Relaxed structures from a DFT study of H on N's site in GaAl7N8 (Cm)

They can include metastable forms and reference structures, such as a clean host or a free molecule. Learned potentials proposed many of the starting structures, and made any amorphous part.

A periodic cell (Al28Ga4HN31, charge -1, atomic moments summing to 0.4 μB), relaxed in r2SCAN:
64
Lattice="-5.0094 -6.2314 -5.3961 5.0094 -6.2314 5.3961 -5.0098 -6.2314 5.3975" pbc="T T T"
Al -5.017 -7.783 -2.741
N -4.389 -9.353 -1.887
N -4.429 -6.189 -1.878
Al -7.533 -9.375 -1.815
Al -2.497 -9.369 -1.826
Al -2.517 -6.245 -1.831
Al -2.509 -3.154 -1.828
Ga 0.018 -12.292 0.028
N -6.92 -9.356 -0.046
Ga -4.979 -9.366 -0.039
N -1.951 -9.356 -0.028
Ga -0.027 -6.265 -0.019
N -1.983 -6.25 -0.02
N -1.916 -3.145 -0.016
Al -0.017 -9.509 0.11
N -4.382 -10.953 0.903
Al -7.428 -10.911 0.89
Al -2.458 -10.936 0.888
N -4.408 -7.767 0.881
Al -2.516 -7.813 0.886
N 0.591 -7.845 0.895
Al -2.519 -4.69 0.889
N 0.594 -4.658 0.893
N 0.596 -1.58 0.887
H 1.197 -10.111 1.466
Al -0.051 -10.825 2.616
Al -5.016 -14.063 2.728
N -6.917 -14.038 2.688
N -1.908 -14.049 2.685
N -6.856 -10.949 2.708
Al -4.973 -10.937 2.69
N -1.962 -10.923 2.729
Al -5.024 -7.813 2.672
N -1.912 -7.813 2.684
Al -0.011 -7.82 2.683
N -1.909 -4.692 2.682
Al -0.009 -4.69 2.676
N -4.394 -6.278 3.504
N -4.431 -15.629 3.641
N -4.39 -12.501 3.556
Al -2.503 -12.497 3.591
N -4.428 -9.363 3.575
Al -2.534 -9.356 3.589
N 0.599 -9.339 3.611
Al -2.51 -6.253 3.587
Al 2.489 -6.27 3.569
N 0.581 -6.249 3.566
N -1.912 -12.488 5.388
Al -0.004 -12.463 5.357
N -1.986 -9.361 5.396
Ga -0.032 -9.354 5.414
Al -5.021 -9.34 5.372
N -1.866 -6.262 5.378
Al 0.04 -6.262 5.388
N 2.987 -6.284 5.358
Al -2.521 -14.062 6.276
N 0.596 -10.953 6.308
Al -2.521 -10.931 6.287
Al -2.524 -7.788 6.287
N 0.603 -7.786 6.346
Al 2.5 -7.819 6.28
N -1.916 -14.056 8.066
N -1.91 -10.936 8.079
Al -0.004 -10.946 8.099

A periodic cell (Al28Ga4HN31, charge +1, atomic moments summing to 0.5 μB), relaxed in r2SCAN:
64
Lattice="-5.0094 -6.2314 -5.3961 5.0094 -6.2314 5.3961 -5.0098 -6.2314 5.3975" pbc="T T T"
Al -5.015 -7.781 -2.718
N -4.392 -9.341 -1.863
Al -7.518 -9.356 -1.82
Al -2.502 -9.356 -1.83
N -4.404 -6.232 -1.808
Al -2.496 -6.244 -1.793
Al -2.478 -3.107 -1.785
N -6.926 -12.445 0.008
N -6.975 -9.353 -0.009
N -1.924 -9.356 -0.008
Ga -4.997 -9.342 -0.029
Al -5.008 -6.238 0.007
N -1.954 -6.242 0.002
Ga -0.005 -6.234 -0.005
N -1.899 -3.118 0.008
N -4.417 -10.936 0.921
Al -2.512 -10.92 0.884
N 0.602 -7.871 0.909
N -4.398 -7.77 0.901
Al -2.508 -7.791 0.909
Al -2.502 -4.675 0.899
N 0.611 -4.642 0.911
N 0.596 -1.534 0.896
Al -7.291 -10.893 0.959
H 0.973 -10.621 1.348
N -6.911 -14.018 2.695
Al -5.011 -14.012 2.69
N -1.899 -14.029 2.695
Al -4.971 -10.911 2.726
N -1.861 -10.9 2.673
Al -5.013 -7.81 2.676
N -1.899 -7.794 2.698
Al -0.009 -7.795 2.696
N -1.904 -4.672 2.694
Al -0.01 -4.672 2.686
N -6.865 -10.912 2.754
Al 0.008 -10.883 2.839
N -4.381 -6.251 3.5
N -4.413 -15.589 3.571
N -4.369 -12.473 3.561
Al -2.479 -12.477 3.588
N -4.405 -9.347 3.592
Al -2.509 -9.336 3.587
N 0.632 -9.322 3.587
Al -2.493 -6.228 3.585
N 0.573 -6.233 3.574
Al 2.471 -6.24 3.556
Al -5.066 -15.541 5.307
N -1.905 -12.469 5.39
Al -5.005 -9.336 5.389
N -1.971 -9.339 5.391
Ga -0.02 -9.341 5.418
N 2.974 -6.259 5.366
Al 0.019 -6.241 5.382
Al -2.509 -14.025 6.293
Al -2.507 -10.909 6.29
N 0.611 -10.939 6.301
Al -2.518 -7.774 6.296
N 0.599 -7.758 6.318
Al 2.491 -7.811 6.302
N -1.904 -14.028 8.082
N -1.904 -10.916 8.084
Al -0.006 -10.92 8.075
Ga -0.091 -12.453 10.687

A periodic cell (Al28Ga4HN31, charge +2), relaxed in r2SCAN:
64
Lattice="-5.0094 -6.2314 -5.3961 5.0094 -6.2314 5.3961 -5.0098 -6.2314 5.3975" pbc="T T T"
Al -5.004 -7.809 -2.699
Al -7.528 -9.375 -1.806
N -4.382 -9.353 -1.832
Al -2.49 -9.355 -1.815
N -4.417 -6.254 -1.788
Al -2.484 -6.273 -1.777
Al -2.463 -3.088 -1.771
N -1.959 -12.472 0.01
N -1.905 -9.351 0.014
N -6.969 -9.347 -0.006
Ga -5.025 -9.333 -0.009
Al -5.004 -6.232 0.017
N -1.96 -6.243 0.011
Ga -0.017 -6.233 0.025
N -1.905 -3.116 0.017
Al -0.008 -3.128 0.028
Al -2.582 -10.905 0.725
Al -7.487 -10.916 0.864
N -4.415 -10.941 0.937
N 0.612 -10.885 0.899
N -4.402 -7.763 0.922
Al -2.516 -7.795 0.909
N 0.613 -7.827 0.923
Al -2.509 -4.676 0.909
N 0.611 -4.651 0.927
N 0.613 -1.594 0.923
N -6.905 -14.027 2.707
Al -5.014 -14.041 2.695
N -1.898 -14.024 2.7
N -6.973 -10.915 2.704
Al -5.045 -10.913 2.706
H -2.029 -10.903 2.705
Al 0.433 -10.913 2.704
Al -5.017 -7.779 2.693
N -1.897 -7.811 2.7
Al 0.007 -7.789 2.699
N -1.897 -4.677 2.697
Al 0.002 -4.679 2.708
N -4.418 -15.583 3.601
N -4.399 -12.459 3.557
N -4.436 -9.362 3.597
N 0.627 -9.335 3.574
N -4.383 -6.241 3.56
Al -2.491 -6.22 3.594
N 0.59 -6.239 3.602
Al 2.49 -6.239 3.58
Al -2.566 -12.632 3.696
Al -2.593 -9.197 3.686
Al -5.002 -15.576 5.396
N -1.905 -12.464 5.403
N -1.959 -9.363 5.397
Ga -0.004 -9.356 5.412
Ga -5.013 -6.253 5.386
Al -0.007 -6.256 5.393
N -1.905 -6.247 5.395
Al -2.507 -14.036 6.323
Al -2.515 -10.916 6.318
N 0.608 -10.94 6.319
Al -2.506 -7.785 6.319
N 0.606 -7.766 6.32
Al 2.492 -7.802 6.304
N -1.896 -14.021 8.105
N -1.9 -10.918 8.103
Al 0.001 -10.913 8.101

A periodic cell (Al28Ga4HN31), relaxed in r2SCAN:
64
Lattice="-5.0094 -6.2314 -5.3961 5.0094 -6.2314 5.3961 -5.0098 -6.2314 5.3975" pbc="T T T"
Ga -5.015 -6.252 -5.376
Al -4.984 -7.831 -2.678
Al -7.502 -9.373 -1.787
N -4.361 -9.38 -1.821
Al -2.459 -9.369 -1.816
N -4.389 -6.287 -1.767
Al -2.483 -6.276 -1.78
Al -2.476 -3.149 -1.776
N -1.838 -9.364 -0.058
N -1.96 -12.454 0.048
N -6.961 -9.378 0.022
Ga -5.005 -9.382 0.017
Al -4.977 -6.271 0.034
N -1.946 -6.285 0.025
N -1.91 -3.141 0.031
Al -0.006 -3.144 0.042
N -4.436 -11.001 0.919
Al -7.498 -10.94 0.937
N 0.614 -10.9 0.949
Al -2.543 -10.843 0.896
N 0.636 -7.846 0.932
Al -2.489 -4.71 0.924
N 0.62 -4.673 0.94
N 0.62 -1.613 0.94
Al -2.487 -7.887 0.958
N -4.391 -7.797 0.953
H -2.862 -9.662 1.982
N -1.871 -14.059 2.711
N -6.88 -14.039 2.69
Al -4.977 -14.04 2.706
Al 0.037 -10.971 2.738
N -6.899 -10.943 2.732
Al -4.999 -10.923 2.716
Al -5.011 -7.813 2.732
Al 0.035 -7.806 2.716
N -1.836 -7.749 2.744
N -1.879 -4.685 2.718
Al 0.02 -4.705 2.721
Al -2.552 -9.307 3.544
N -4.385 -15.6 3.597
N -4.331 -12.472 3.562
Al -2.421 -12.505 3.623
N 0.626 -9.387 3.564
N -4.38 -6.251 3.579
N 0.62 -6.255 3.616
Al -2.478 -6.232 3.617
Al 2.513 -6.24 3.62
N -4.457 -9.367 3.656
Al -4.972 -15.601 5.398
Ga -5 -12.493 5.406
N -1.875 -12.497 5.431
N -1.963 -9.385 5.36
Ga -0.005 -9.387 5.398
N -1.91 -6.256 5.415
Al -0.005 -6.279 5.4
Al -2.488 -14.048 6.328
N 0.626 -10.967 6.33
Al -2.497 -10.937 6.3
Al -2.497 -7.817 6.297
N 0.616 -7.798 6.318
Al 2.508 -7.811 6.319
N -1.899 -14.041 8.131
N -1.882 -10.935 8.091
Al 0.017 -10.928 8.108

A periodic cell (Al28Ga4HN31, charge -2), relaxed in r2SCAN:
64
Lattice="-5.0094 -6.2314 -5.3961 5.0094 -6.2314 5.3961 -5.0098 -6.2314 5.3975" pbc="T T T"
Al -5.027 -7.757 -2.688
N -4.397 -9.347 -1.858
Al -2.498 -9.356 -1.806
N -4.321 -6.277 -1.795
Al -2.45 -6.232 -1.795
Al -2.445 -3.122 -1.814
Ga -0.031 -12.436 0.004
N -1.902 -9.363 -0.007
N -6.948 -9.339 -0.015
Ga -4.998 -9.346 -0.007
N -1.954 -6.243 0.034
N -1.934 -3.12 0.03
Al -0.039 -3.084 0.032
Al -7.443 -10.903 0.905
N -4.404 -10.942 0.881
N 0.712 -10.869 0.866
Al -2.508 -7.829 0.92
N 0.597 -7.836 0.913
N -4.399 -7.747 0.918
Al -2.527 -4.678 0.91
N 0.593 -4.633 0.918
N 0.595 -1.561 0.935
Al -2.438 -10.953 1.013
N -6.898 -14.03 2.71
Al -5.007 -14.031 2.689
N -1.917 -13.967 2.71
Al -0.008 -10.971 2.655
N -6.836 -10.912 2.702
Al -4.866 -10.885 2.725
N -1.921 -7.891 2.727
Al -0.014 -7.839 2.693
Al -5.046 -7.749 2.691
N -1.915 -4.68 2.706
Al -0.016 -4.675 2.694
Al -2.479 -12.168 3.532
N 0.675 -9.357 3.522
N -4.391 -6.214 3.547
N -4.422 -15.589 3.582
Al -2.518 -15.546 3.591
N -4.428 -12.512 3.569
N -4.557 -9.244 3.649
Al -2.498 -6.272 3.603
N 0.562 -6.247 3.566
Al 2.468 -6.236 3.552
Al -2.635 -9.511 3.655
H -1.263 -10.861 3.823
Ga -0.039 -9.357 5.335
N 3.029 -6.265 5.324
Al -5.003 -15.599 5.393
Ga -5.011 -12.471 5.389
N -1.92 -12.485 5.406
Al -0.018 -12.452 5.353
N -1.892 -6.238 5.394
Al 0.012 -6.239 5.386
N -1.985 -9.285 5.46
Al -2.519 -14.019 6.273
Al -2.515 -10.901 6.254
N 0.592 -10.935 6.301
Al -2.521 -7.757 6.33
N 0.606 -7.769 6.301
Al 2.495 -7.774 6.308
N -1.925 -14.004 8.06
N -1.916 -10.91 8.077
Al -0.013 -10.904 8.08

A periodic cell (Al28Ga4HN31, charge -4), relaxed in r2SCAN:
64
Lattice="-5.0094 -6.2314 -5.3961 5.0094 -6.2314 5.3961 -5.0098 -6.2314 5.3975" pbc="T T T"
Al -5.059 -7.739 -2.686
N -4.409 -9.35 -1.885
Al -2.514 -9.356 -1.834
N -4.29 -6.304 -1.759
Al -2.438 -6.236 -1.787
Al -2.427 -3.14 -1.796
N -1.941 -9.365 -0.066
N -6.978 -9.364 -0.004
Ga -5.02 -9.35 -0.033
Al -0.045 -9.403 0.035
N -1.947 -6.249 0.042
N -1.917 -3.127 0.045
Al -0.017 -3.094 0.022
Ga -0.07 -12.428 0.05
N -4.478 -10.952 0.809
Al -7.462 -10.919 0.942
N 0.691 -10.885 0.913
Al -2.516 -7.852 0.932
N 0.579 -7.86 0.925
N -4.412 -7.763 0.922
Al -2.52 -4.686 0.918
N 0.594 -4.649 0.913
N 0.588 -1.571 0.942
Al -2.495 -10.971 1.096
H -1.371 -9.921 2.128
N -1.932 -14.099 2.723
N -6.891 -14.027 2.698
Al -4.996 -14.033 2.701
Al -0.184 -10.977 2.738
N -6.806 -10.923 2.717
Al -4.777 -10.892 2.691
Al -0.052 -7.876 2.701
Al -5.032 -7.774 2.707
N -1.946 -7.765 2.739
N -1.925 -4.691 2.718
Al -0.025 -4.687 2.688
Al -2.388 -12.201 3.433
Al -2.499 -9.561 3.534
N 0.555 -6.264 3.548
Al 2.458 -6.256 3.529
N -4.449 -15.611 3.602
Al -2.546 -15.594 3.607
N -4.406 -12.52 3.58
N 0.713 -9.352 3.563
N -4.423 -6.214 3.569
Al -2.531 -6.247 3.616
N -4.517 -9.264 3.653
Ga -0.047 -9.384 5.331
N 3.007 -6.279 5.285
Ga -5.004 -12.492 5.384
N -1.925 -12.526 5.433
Al -0.032 -12.462 5.353
Al -0.012 -6.258 5.365
N -1.918 -6.246 5.4
N -1.989 -9.288 5.454
Al -2.51 -10.919 6.209
Al -2.534 -14.049 6.284
N 0.597 -10.952 6.322
Al -2.531 -7.765 6.323
N 0.594 -7.78 6.304
Al 2.492 -7.758 6.33
N -1.936 -10.92 8.049
N -1.914 -14.034 8.06
Al -0.04 -10.917 8.089

A periodic cell (Al28Ga4HN31, charge -3, atomic moments summing to 0.4 μB), relaxed in r2SCAN:
64
Lattice="-5.0094 -6.2314 -5.3961 5.0094 -6.2314 5.3961 -5.0098 -6.2314 5.3975" pbc="T T T"
Al -5.033 -7.747 -2.686
N -4.397 -9.342 -1.861
Al -2.502 -9.35 -1.815
N -4.339 -6.252 -1.801
Al -2.463 -6.225 -1.803
Al -2.43 -3.123 -1.803
Ga -0.033 -12.425 0.025
Al -0.013 -9.377 0.019
N -6.94 -9.342 -0.002
Ga -4.985 -9.348 -0.002
N -1.908 -9.338 -0.043
Ga -0.019 -6.252 0.008
N -1.969 -6.233 0.031
N -1.918 -3.114 0.037
Al -0.017 -3.084 0.02
Al -7.424 -10.907 0.922
N -4.4 -10.938 0.88
N 0.742 -10.87 0.863
Al -2.503 -7.83 0.929
N 0.601 -7.84 0.928
N -4.398 -7.743 0.921
Al -2.524 -4.67 0.915
N 0.593 -4.637 0.919
N 0.599 -1.564 0.936
Al -2.404 -10.914 1.141
Al -0.101 -10.916 2.63
N -6.912 -14.028 2.687
Al -5.021 -14.044 2.697
N -1.915 -14.042 2.725
N -6.813 -10.911 2.714
Al -4.814 -10.9 2.732
Al -5.027 -7.757 2.701
N -1.914 -7.783 2.728
Al -0.021 -7.838 2.704
N -1.914 -4.672 2.712
Al -0.013 -4.672 2.697
Al -2.499 -12.265 3.512
Al -2.546 -9.528 3.528
N 0.699 -9.34 3.546
N -4.429 -15.599 3.593
Al -2.524 -15.571 3.608
N -4.458 -12.546 3.599
N -4.518 -9.253 3.646
N -4.396 -6.209 3.557
Al -2.501 -6.242 3.613
N 0.576 -6.239 3.571
Al 2.479 -6.229 3.568
H -1.312 -10.886 3.84
Ga -0.035 -9.354 5.337
N 3.035 -6.246 5.34
N -1.926 -12.503 5.416
Al -0.021 -12.451 5.351
N -1.986 -9.297 5.418
N -1.877 -6.236 5.399
Al 0.03 -6.232 5.394
Al -2.515 -10.906 6.236
Al -2.516 -14.03 6.292
N 0.591 -10.934 6.308
Al -2.519 -7.766 6.303
N 0.609 -7.77 6.314
Al 2.504 -7.758 6.325
N -1.909 -14.004 8.074
N -1.919 -10.908 8.064
Al -0.019 -10.906 8.086

A periodic cell (Al28Ga4HN31, charge -1, atomic moments summing to 0.4 μB), relaxed in r2SCAN:
64
Lattice="-5.0094 -6.2314 -5.3961 5.0094 -6.2314 5.3961 -5.0098 -6.2314 5.3975" pbc="T T T"
Al -5.008 -7.797 -2.678
N -4.375 -9.364 -1.834
Al -2.472 -9.361 -1.828
Al -7.5 -9.344 -1.792
N -4.403 -6.251 -1.789
Al -2.495 -6.261 -1.783
Al -2.474 -3.15 -1.78
N -1.834 -9.35 -0.086
N -1.953 -12.462 0.014
N -6.936 -9.365 0.01
Ga -4.98 -9.387 0.021
Al -4.987 -6.264 0.017
N -1.97 -6.285 0.036
Ga -0.017 -6.266 0.015
N -1.923 -3.135 0.042
Al -0.019 -3.13 0.041
Ga -0.001 -0.007 0.004
N -4.394 -11.005 0.924
Al -7.456 -10.932 0.917
N 0.694 -10.894 0.878
N -4.39 -7.788 0.943
N 0.633 -7.849 0.93
Al -2.502 -4.707 0.927
N 0.61 -4.668 0.934
N 0.61 -1.599 0.939
Al -2.446 -10.841 0.957
Al -2.49 -7.91 0.976
H -2.889 -9.631 1.961
Al -0.009 -10.95 2.636
N -6.902 -14.03 2.685
Al -5 -14.045 2.696
N -1.897 -13.998 2.726
N -6.884 -10.937 2.723
Al -4.972 -10.921 2.727
Al -5.015 -7.806 2.723
Al 0.021 -7.819 2.716
N -1.885 -4.677 2.719
Al 0.014 -4.697 2.716
N -1.847 -7.785 2.767
N 0.628 -9.396 3.55
N -4.386 -15.597 3.579
N -4.404 -12.506 3.576
Al -2.485 -12.384 3.646
Al -2.573 -9.432 3.559
N 0.614 -6.252 3.603
N -4.376 -6.246 3.56
Al -2.474 -6.247 3.615
Al 2.508 -6.237 3.604
N -4.503 -9.338 3.661
Al -4.968 -15.601 5.382
N -1.878 -12.505 5.447
N -1.958 -9.358 5.393
Ga -0.011 -9.383 5.383
N -1.885 -6.255 5.408
Al 0.017 -6.272 5.399
Al -2.487 -14.048 6.324
N 0.618 -10.963 6.323
Al -2.501 -10.929 6.279
Al -2.502 -7.803 6.293
N 0.618 -7.796 6.313
Al 2.508 -7.789 6.324
N -1.907 -14.038 8.123
N -1.89 -10.928 8.083
Al 0.012 -10.924 8.098

A periodic cell (Al28Ga4HN31, charge +1, atomic moments summing to 0.4 μB), relaxed in r2SCAN:
64
Lattice="-5.0094 -6.2314 -5.3961 5.0094 -6.2314 5.3961 -5.0098 -6.2314 5.3975" pbc="T T T"
Al -5.025 -7.78 -2.684
N -4.397 -9.34 -1.832
Al -2.501 -9.337 -1.813
N -4.433 -6.222 -1.791
Al -2.505 -6.236 -1.777
Al -2.489 -3.111 -1.78
N -6.956 -9.339 -0.003
Ga -5.009 -9.336 0.009
N -1.896 -9.335 -0.005
N -1.981 -6.236 0.027
Ga -0.033 -6.227 0.031
N -1.934 -3.116 0.029
Al -0.036 -3.109 0.04
Al -2.499 -10.915 0.745
Al -7.473 -10.907 0.88
N 0.664 -10.87 0.855
N -4.402 -7.755 0.932
Al -2.518 -7.805 0.925
N 0.601 -7.824 0.931
Al -2.524 -4.672 0.926
N 0.6 -4.636 0.934
N 0.6 -1.58 0.938
N -4.361 -10.938 0.953
H -1.543 -11.062 2.227
Al 0.205 -10.919 2.635
N -6.919 -14.005 2.722
Al -5.023 -14.025 2.7
N -1.92 -13.959 2.721
N -6.933 -10.908 2.705
Al -5.019 -10.897 2.725
N -1.922 -7.858 2.727
Al -5.034 -7.773 2.702
Al -0.019 -7.804 2.708
N -1.907 -4.668 2.713
Al -0.009 -4.672 2.713
N -4.384 -6.232 3.55
N -4.418 -15.571 3.59
Al -2.518 -15.567 3.596
N -4.431 -12.464 3.574
N 0.596 -9.364 3.558
N -4.489 -9.325 3.627
Al -2.492 -6.239 3.602
N 0.573 -6.24 3.599
Al 2.477 -6.244 3.567
Al -2.566 -12.472 3.704
Al -2.614 -9.319 3.721
Al -4.995 -15.566 5.383
N -1.907 -12.468 5.447
Al -0.004 -12.457 5.415
Ga -0.018 -9.353 5.411
N 3.052 -6.262 5.36
Ga -5.01 -6.241 5.379
N -1.891 -6.235 5.401
Al 0.007 -6.242 5.405
N -1.967 -9.326 5.46
Al -2.514 -14.034 6.32
Al -2.518 -10.902 6.326
N 0.598 -10.937 6.328
Al -2.515 -7.759 6.335
N 0.605 -7.759 6.324
Al 2.489 -7.785 6.314
N -1.92 -14.028 8.103
N -1.91 -10.908 8.116
Al -0.006 -10.904 8.105

A periodic cell (Al28Ga4HN31, charge +2), relaxed in r2SCAN:
64
Lattice="-5.0094 -6.2314 -5.3961 5.0094 -6.2314 5.3961 -5.0098 -6.2314 5.3975" pbc="T T T"
Al -5.024 -7.804 -2.69
Al -7.524 -9.369 -1.81
N -4.384 -9.354 -1.848
Al -2.496 -9.363 -1.823
Al -2.51 -6.253 -1.8
N -4.42 -6.243 -1.805
Al -2.488 -3.119 -1.794
Ga -0.082 -0.134 -0.075
N -1.986 -12.461 0.012
N -6.973 -9.35 -0.004
N -1.928 -9.368 0.01
Ga -4.981 -9.307 -0.032
Al -5.012 -6.239 0.021
N -1.96 -6.246 -0.002
Ga -0.012 -6.228 0.008
N -1.905 -3.126 0.004
Al -0.005 -3.14 0.009
Al -7.005 -10.927 0.905
N -4.491 -10.948 0.925
Al -2.558 -10.909 0.913
H 0.404 -10.92 0.901
N 0.608 -7.852 0.93
N -4.395 -7.761 0.927
Al -2.509 -7.786 0.922
Al -2.502 -4.683 0.909
N 0.614 -4.654 0.93
N 0.608 -1.578 0.929
N -6.909 -14.028 2.702
Al -5.013 -14.023 2.694
N -1.906 -14.042 2.709
N -6.9 -10.921 2.725
N -1.922 -10.914 2.694
Al -5.015 -7.808 2.698
N -1.906 -7.802 2.707
Al -0.012 -7.801 2.704
N -1.903 -4.684 2.707
Al -0.006 -4.686 2.702
Al -4.974 -10.919 2.765
Al -0.075 -10.919 2.865
N 0.622 -9.363 3.543
N -4.423 -15.599 3.601
N -4.384 -12.486 3.573
Al -2.499 -12.496 3.613
N -4.419 -9.348 3.611
Al -2.524 -9.339 3.605
N -4.39 -6.232 3.573
Al -2.488 -6.238 3.589
N 0.594 -6.25 3.588
Al 2.488 -6.24 3.573
Al -5.088 -15.447 5.312
N -1.904 -12.48 5.405
N -1.962 -9.36 5.397
Ga -0.014 -9.363 5.41
N -1.892 -6.269 5.388
Al 0.036 -6.292 5.37
Al -2.505 -14.027 6.313
Al -2.504 -10.923 6.302
N 0.613 -10.946 6.32
Al -2.501 -7.806 6.31
N 0.617 -7.781 6.32
Al 2.5 -7.825 6.318
N -1.9 -14.03 8.102
N -1.902 -10.922 8.098
Al -0.012 -10.918 8.088

A periodic cell (Al28Ga4HN31), relaxed in r2SCAN:
64
Lattice="-5.0094 -6.2314 -5.3961 5.0094 -6.2314 5.3961 -5.0098 -6.2314 5.3975" pbc="T T T"
Al -5.016 -7.801 -2.712
N -4.405 -9.361 -1.854
Al -7.531 -9.381 -1.81
Al -2.511 -9.367 -1.834
N -4.433 -6.217 -1.835
Al -2.525 -6.249 -1.828
Al -2.475 -3.131 -1.802
N -1.889 -12.45 0.009
N -7.005 -9.395 0.003
Ga -5.023 -9.377 -0.016
N -1.958 -9.349 -0.045
Al -0.064 -9.281 0.014
Al -5.008 -6.239 -0.009
N -1.976 -6.24 -0.02
Ga -0.017 -6.214 -0.015
N -1.89 -3.129 -0.001
Ga -9.866 -12.359 0.051
Al -7.474 -11.01 0.846
N -4.399 -10.96 0.904
Al -2.498 -10.911 0.901
N -4.419 -7.78 0.901
Al -2.526 -7.806 0.884
N 0.64 -7.775 0.89
Al -2.503 -4.679 0.898
N 0.617 -4.644 0.912
N 0.625 -1.612 0.917
H -0.234 -9.853 1.517
N -1.905 -14.052 2.711
N -6.912 -14.035 2.683
Al -5.011 -14.039 2.7
N -6.937 -10.931 2.661
Al -5.011 -10.928 2.679
N -1.956 -10.948 2.725
Al -5.007 -7.804 2.697
N -1.892 -7.834 2.669
Al 0.017 -7.842 2.674
N -1.893 -4.695 2.691
Al 0.009 -4.7 2.692
Al -0.072 -10.855 2.767
N -4.361 -6.259 3.531
N -4.432 -15.603 3.625
N -4.412 -12.48 3.55
Al -2.517 -12.502 3.602
N -4.431 -9.371 3.581
Al -2.528 -9.369 3.587
N 0.657 -9.352 3.615
Al -2.472 -6.272 3.56
N 0.617 -6.262 3.582
Al 2.531 -6.245 3.599
N -1.898 -12.489 5.391
N -1.95 -9.377 5.384
Ga 0.007 -9.351 5.422
Al -5.002 -9.35 5.388
N -1.854 -6.306 5.355
Al 0.041 -6.27 5.377
Al -2.495 -14.034 6.3
N 0.613 -10.953 6.322
Al -2.5 -10.935 6.292
Al -2.499 -7.824 6.286
N 0.645 -7.769 6.332
Al 2.549 -7.791 6.297
N -1.892 -14.036 8.094
N -1.895 -10.925 8.084
Al 0.005 -10.934 8.104

A periodic cell (Al28Ga4HN31), relaxed in r2SCAN:
64
Lattice="-5.0094 -6.2314 -5.3961 5.0094 -6.2314 5.3961 -5.0098 -6.2314 5.3975" pbc="T T T"
H -3.673 -5.104 -3.747
Al -5.023 -7.783 -2.71
N -4.419 -9.355 -1.862
Al -2.528 -9.337 -1.838
N -4.434 -6.264 -1.758
Al -2.514 -6.22 -1.797
Al -2.461 -3.118 -1.782
Al -0.114 -9.413 -0.088
Ga -0.087 -12.225 -0.018
N -7.004 -9.4 0.024
Ga -5.009 -9.345 -0.011
N -2.002 -9.32 -0.031
Ga -0.013 -6.255 -0.013
N -1.963 -6.238 0.009
N -1.904 -3.112 0.019
N -4.42 -10.942 0.926
Al -2.502 -10.906 0.878
N 0.581 -7.91 0.888
N -4.427 -7.766 0.933
Al -2.535 -7.783 0.906
Al -2.508 -4.672 0.903
N 0.597 -4.636 0.904
N 0.575 -1.48 0.897
Al -7.232 -10.965 1.023
N -6.928 -14.001 2.686
Al -5.022 -14.014 2.677
N -1.908 -14.043 2.707
Al 0.033 -10.959 2.707
N -1.879 -10.913 2.684
Al -5.016 -7.787 2.718
N -1.904 -7.795 2.693
Al -0.012 -7.82 2.67
N -1.916 -4.675 2.699
Al -0.023 -4.683 2.68
N -6.761 -10.895 2.824
Al -4.915 -10.901 2.754
N 0.64 -9.379 3.517
N 0.575 -6.251 3.55
N -4.394 -6.223 3.538
N -4.437 -15.575 3.552
Al -2.537 -15.598 3.597
N -4.354 -12.49 3.561
Al -2.474 -12.487 3.599
N -4.38 -9.323 3.611
Al -2.495 -9.341 3.589
Al -2.503 -6.231 3.596
Al 2.473 -6.242 3.564
N -1.927 -12.486 5.411
Al -0.02 -12.477 5.418
Ga -0.015 -9.363 5.379
Al -5.008 -9.297 5.398
N -1.969 -9.342 5.394
Al 0.046 -6.255 5.368
N 2.944 -6.255 5.366
N -1.866 -6.241 5.383
Al -2.531 -14.054 6.303
Al -2.52 -10.912 6.29
N 0.603 -10.943 6.301
Al -2.535 -7.757 6.287
N 0.601 -7.78 6.299
Al 2.496 -7.802 6.303
N -1.909 -14.029 8.091
N -1.918 -10.908 8.085
Al -0.014 -10.909 8.075

A periodic cell (Al28Ga4HN31, charge -1, atomic moments summing to 0.4 μB), relaxed in r2SCAN:
64
Lattice="-5.0094 -6.2314 -5.3961 5.0094 -6.2314 5.3961 -5.0098 -6.2314 5.3975" pbc="T T T"
Al -4.996 -7.772 -2.73
N -4.393 -9.352 -1.886
Al -2.502 -9.352 -1.85
Al -7.514 -9.371 -1.805
N -4.395 -6.211 -1.837
Al -2.489 -6.231 -1.819
Al -2.446 -3.127 -1.794
N -1.973 -9.332 -0.07
N -6.955 -9.377 -0.004
Ga -4.989 -9.367 -0.031
Al -0.047 -9.401 0.031
Al -4.982 -6.223 -0.026
N -1.946 -6.237 -0.01
N -1.869 -3.12 0.009
N -4.37 -10.946 0.896
Al -2.462 -10.912 0.873
N -4.398 -7.765 0.89
Al -2.504 -7.805 0.878
N 0.666 -7.796 0.856
Al -2.484 -4.675 0.894
N 0.631 -4.63 0.896
N 0.619 -1.538 0.888
Al -7.473 -10.937 0.956
H -0.356 -9.682 1.587
Al 0.058 -10.837 2.631
Al 0.026 -7.872 2.636
N -6.9 -14.02 2.674
Al -4.997 -14.032 2.706
N -1.884 -14.05 2.697
N -1.897 -10.952 2.699
N -6.817 -10.918 2.74
Al -4.941 -10.921 2.688
Al -4.984 -7.798 2.683
N -1.881 -7.817 2.673
N -1.887 -4.686 2.687
Al 0.01 -4.693 2.672
N -4.359 -12.482 3.546
N -4.35 -6.254 3.509
N -4.408 -15.593 3.606
Al -2.468 -12.491 3.586
N -4.385 -9.352 3.579
Al -2.483 -9.374 3.567
N 0.69 -9.341 3.626
Al -2.466 -6.255 3.577
N 0.592 -6.263 3.554
Al 2.499 -6.257 3.567
Ga -4.973 -18.494 5.394
Ga -4.995 -12.459 5.37
N -1.87 -12.471 5.382
N -1.946 -9.353 5.381
Al -4.979 -9.315 5.382
Ga 0.012 -9.346 5.409
Al 0.04 -6.251 5.375
N 3.019 -6.262 5.361
N -1.869 -6.24 5.381
Al -2.476 -14.029 6.28
Al -2.486 -10.922 6.278
N 0.63 -10.941 6.316
Al -2.501 -7.778 6.274
N 0.627 -7.766 6.331
Al 2.527 -7.798 6.293
N -1.873 -14.036 8.078
N -1.892 -10.924 8.074
Al 0.015 -10.923 8.103
